Relaxed crystal structures

Sr3CoN3 (P63/m), relaxed in PBEsol:
{"group": "P6_3/m", "cell": {"a": 7.468, "c": 5.235}, "sites": [["Sr", "6h", 0.3622, 0.0862, 0.25], ["Co", "2c", "1/3", "2/3", 0.25], ["N", "6h", 0.1135, 0.6899, 0.25]]}

Sr3VN3 (P63/m), relaxed in PBEsol:
{"group": "P6_3/m", "cell": {"a": 7.644, "c": 5.313}, "sites": [["Sr", "6h", 0.3688, 0.0958, 0.25], ["V", "2c", "1/3", "2/3", 0.25], ["N", "6h", 0.1225, 0.709, 0.25]]}

Sr3WN3 (P63/m), relaxed in PBEsol:
{"group": "P6_3/m", "cell": {"a": 7.86, "c": 5.29}, "sites": [["Sr", "6h", 0.3518, 0.0961, 0.25], ["W", "2c", "1/3", "2/3", 0.25], ["N", "6h", 0.1131, 0.6948, 0.25]]}
